Relaxed surfaces of Zr3Nb2Ge3 (P63/mcm)

Miller indices refer to the conventional cell with roughly a = 8.0 Å, c = 5.5 Å. A slab's termination, or an adsorbate's site, needn't be the most stable one. Unless it was free, the lattice is the bulk crystal's, which may come from another functional.

A (0001) slab with Ge3Zr3 beyond the crystal's formula (Ge12Nb6Zr12), relaxed in r2SCAN:
30
Lattice="7.9442 0 0 -3.9721 6.8799 0 0 0 23.1688" pbc="T T F"
Ge 3.061 0 7.533
Ge -1.531 2.651 7.533
Ge 2.442 4.229 7.533
Zr 5.819 0 7.637
Zr 1.063 1.841 7.637
Zr -2.909 5.039 7.637
Nb 3.972 2.293 8.789
Nb 0 4.587 8.789
Ge 4.824 0 10.246
Ge 1.56 2.702 10.246
Ge -2.412 4.178 10.246
Zr 2.014 0 10.251
Zr -1.007 1.744 10.251
Zr 2.965 5.135 10.251
Nb 3.972 2.293 11.584
Nb 0 4.587 11.584
Ge 3.12 0 12.923
Zr 5.93 0 12.917
Zr 1.007 1.744 12.917
Ge -1.56 2.702 12.923
Ge 2.412 4.178 12.923
Zr -2.965 5.135 12.917
Nb 3.972 2.293 14.38
Nb 0 4.587 14.38
Zr 2.126 0 15.532
Zr -1.063 1.841 15.532
Zr 2.909 5.039 15.532
Ge 4.883 0 15.636
Ge 1.531 2.651 15.636
Ge -2.442 4.229 15.636

A (0001) slab with Ge3Nb2Zr beyond the crystal's formula (Ge12Nb8Zr10), relaxed in r2SCAN:
30
Lattice="7.9442 0 0 -3.9721 6.8799 0 0 0 23.1688" pbc="T T F"
Ge -1.61 2.788 7.526
Ge 3.061 0.012 7.573
Zr 5.903 0.052 7.6
Zr 0.975 1.794 7.6
Ge 2.431 4.235 7.573
Nb -3.114 5.393 7.954
Nb 3.97 2.337 8.781
Nb -0.037 4.611 8.781
Ge 4.805 0.013 10.187
Zr -0.983 1.703 10.201
Ge 1.559 2.725 10.187
Ge -2.397 4.151 10.273
Zr 2.967 5.132 10.273
Zr -1.956 6.876 10.273
Nb 3.965 2.289 11.584
Nb 0.007 4.591 11.584
Zr 5.928 0.004 12.896
Zr 1.005 1.748 12.896
Ge -1.575 2.729 12.896
Ge 2.413 4.155 12.982
Zr -2.989 5.177 12.968
Ge -0.833 6.867 12.982
Nb 4.009 2.269 14.388
Nb 0.002 4.543 14.388
Nb -0.858 1.487 15.215
Ge 1.541 2.645 15.596
Ge -2.363 4.092 15.642
Zr 2.997 5.086 15.569
Zr -1.931 6.828 15.569
Ge 0.911 6.868 15.596

A (0001) slab with Ge6Zr8 beyond the crystal's formula (Ge24Nb12Zr26), relaxed in r2SCAN:
62
Lattice="7.9442 0 0 0 13.7598 0 0 0 25.8917" pbc="T T F"
Zr 3.955 11.446 7.573
Ge 2.396 9.571 8.807
Ge 6.361 11.047 8.797
Ge 3.109 13.744 8.774
Ge 6.441 2.664 8.875
Ge 2.46 4.231 8.87
Ge 7.056 6.878 8.898
Zr 5.898 0.006 9.033
Zr 1.081 1.832 8.964
Zr 5.049 5.035 8.97
Zr 1.871 6.878 8.987
Zr 0.999 11.986 9.031
Zr 4.985 8.629 9.051
Nb 3.992 2.279 10.105
Nb 0.027 4.589 10.137
Nb 7.925 9.181 10.152
Nb 3.953 11.462 10.276
Zr 2.034 0.008 11.569
Ge 4.828 0.008 11.62
Zr 6.971 1.724 11.588
Ge 1.587 2.713 11.575
Ge 5.552 4.162 11.575
Zr 2.989 5.164 11.581
Ge 0.853 6.887 11.595
Zr 5.993 6.87 11.612
Zr 2.926 8.665 11.607
Ge 5.521 9.56 11.637
Ge 1.528 11.068 11.631
Zr 6.901 11.972 11.604
Nb 3.983 2.301 12.909
Nb 0.012 4.591 12.938
Nb 7.932 9.169 12.954
Nb 3.961 11.459 12.982
Zr 1.043 1.788 14.288
Ge 6.416 2.692 14.261
Ge 2.424 4.199 14.255
Zr 5.018 5.095 14.284
Zr 1.951 6.889 14.279
Ge 7.091 6.872 14.296
Zr 4.955 8.596 14.311
Ge 2.392 9.598 14.317
Ge 6.357 11.047 14.317
Zr 0.973 12.035 14.304
Ge 3.117 13.752 14.272
Zr 5.91 13.752 14.323
Nb 3.991 2.298 15.616
Nb 0.02 4.579 15.74
Nb 7.918 9.171 15.755
Nb 3.952 11.48 15.787
Zr 2.96 5.131 16.84
Zr 6.946 1.774 16.86
Zr 6.073 6.882 16.905
Zr 2.895 8.724 16.921
Zr 6.863 11.928 16.927
Zr 2.046 13.754 16.858
Ge 0.888 6.882 16.994
Ge 5.484 9.529 17.022
Ge 1.503 11.095 17.016
Ge 4.835 0.016 17.118
Ge 1.583 2.713 17.095
Ge 5.548 4.188 17.084
Zr 3.989 2.314 18.319

A (0001) slab with Ge6Nb6 beyond the crystal's formula (Ge24Nb18Zr18), relaxed in r2SCAN:
60
Lattice="7.9442 0 0 0 13.7598 0 0 0 23.1688" pbc="T T F"
Ge 6.433 2.673 7.51
Ge 6.96 6.799 7.533
Ge 2.409 9.563 7.525
Ge 6.385 11.146 7.493
Ge 3.14 0.077 7.592
Ge 2.459 4.163 7.584
Zr 1.843 6.857 7.634
Zr 5.012 8.738 7.6
Zr 1.027 12.084 7.587
Nb 0.964 1.671 7.843
Nb 5.009 4.954 7.854
Nb 6.376 0.054 7.959
Nb 7.908 9.142 8.749
Nb 3.978 11.513 8.749
Nb 4.043 2.322 8.804
Nb 0.014 4.551 8.781
Zr 1.893 0.023 10.248
Ge 4.79 0.015 10.232
Ge 1.602 2.751 10.25
Ge 0.835 6.863 10.229
Zr 5.967 6.851 10.245
Zr 2.929 8.628 10.21
Ge 5.497 9.557 10.21
Ge 1.543 11.06 10.156
Zr 6.893 11.958 10.222
Zr 6.953 1.783 10.282
Ge 5.561 4.159 10.324
Zr 3.018 5.185 10.27
Nb 7.92 9.158 11.548
Nb 3.956 11.47 11.543
Nb 3.988 2.289 11.626
Nb 0.024 4.601 11.621
Ge 2.383 9.601 12.845
Zr 1.051 1.802 12.946
Zr 1.977 6.909 12.924
Ge 7.109 6.897 12.94
Zr 4.926 8.575 12.899
Ge 6.343 11.009 12.919
Zr 0.992 11.977 12.887
Ge 3.154 13.745 12.937
Zr 6.052 13.736 12.921
Ge 6.401 2.7 13.013
Ge 2.447 4.203 12.959
Zr 5.016 5.132 12.959
Nb 3.966 2.247 14.419
Nb 0.037 4.618 14.42
Nb 7.93 9.209 14.388
Nb 3.901 11.438 14.365
Nb 1.568 13.706 15.21
Nb 2.935 8.806 15.315
Nb 6.981 12.088 15.326
Zr 6.101 6.902 15.534
Zr 6.917 1.675 15.582
Ge 5.536 4.196 15.644
Zr 2.932 5.022 15.569
Ge 0.984 6.961 15.636
Ge 5.485 9.597 15.585
Ge 4.804 13.683 15.577
Ge 1.559 2.613 15.675
Ge 1.511 11.086 15.659

A (0001) slab with Ge6Nb6Zr2 beyond the crystal's formula (Ge12Nb10Zr8), relaxed in r2SCAN:
30
Lattice="7.9442 0 0 -3.9721 6.8799 0 0 0 23.1688" pbc="T T F"
Ge 3.069 0 7.535
Zr 5.938 0 7.585
Ge -1.57 2.73 7.58
Ge 2.402 4.15 7.58
Nb 0.86 1.479 7.894
Nb -3.112 5.401 7.894
Nb 3.951 2.302 8.769
Nb -0.021 4.578 8.769
Ge 4.821 0 10.162
Zr -0.986 1.721 10.244
Ge 1.572 2.731 10.225
Ge 5.544 4.148 10.225
Zr 2.986 5.159 10.244
Zr 2.062 0 10.276
Nb 3.972 2.293 11.584
Nb 0 4.587 11.584
Zr 5.882 0 12.893
Zr 0.986 1.721 12.925
Ge -1.572 2.731 12.944
Ge 2.401 4.148 12.944
Zr 4.958 5.159 12.925
Ge 3.123 0 13.007
Nb 3.993 2.302 14.4
Nb 0.021 4.578 14.4
Nb 7.084 1.479 15.274
Nb 3.112 5.401 15.274
Zr 2.006 0 15.584
Ge 4.875 0 15.633
Ge 1.57 2.73 15.589
Ge 5.542 4.15 15.589

A (0001) slab with Ge6Nb8 beyond the crystal's formula (Ge12Nb12Zr6), relaxed in r2SCAN:
30
Lattice="7.9442 0 0 -3.9721 6.8799 0 0 0 23.1688" pbc="T T F"
Ge 3.125 0 7.572
Ge -1.563 2.707 7.572
Ge 2.41 4.173 7.572
Nb 6.211 0 7.848
Nb 0.866 1.501 7.848
Nb -3.106 5.379 7.848
Nb 3.972 2.293 8.748
Nb 0 4.587 8.748
Ge 4.808 0 10.197
Ge 1.568 2.716 10.197
Ge -2.404 4.164 10.197
Zr 2.022 0 10.259
Zr -1.011 1.751 10.259
Zr 2.961 5.128 10.259
Nb 3.972 2.293 11.584
Nb 0 4.587 11.584
Zr 5.922 0 12.909
Zr 1.011 1.751 12.909
Zr -2.961 5.128 12.909
Ge 3.136 0 12.972
Ge -1.568 2.716 12.972
Ge 2.404 4.164 12.972
Nb 3.972 2.293 14.421
Nb 0 4.587 14.421
Nb 1.733 0 15.321
Nb -0.866 1.501 15.321
Nb 3.106 5.379 15.321
Ge 4.819 0 15.597
Ge 1.563 2.707 15.597
Ge -2.41 4.173 15.597
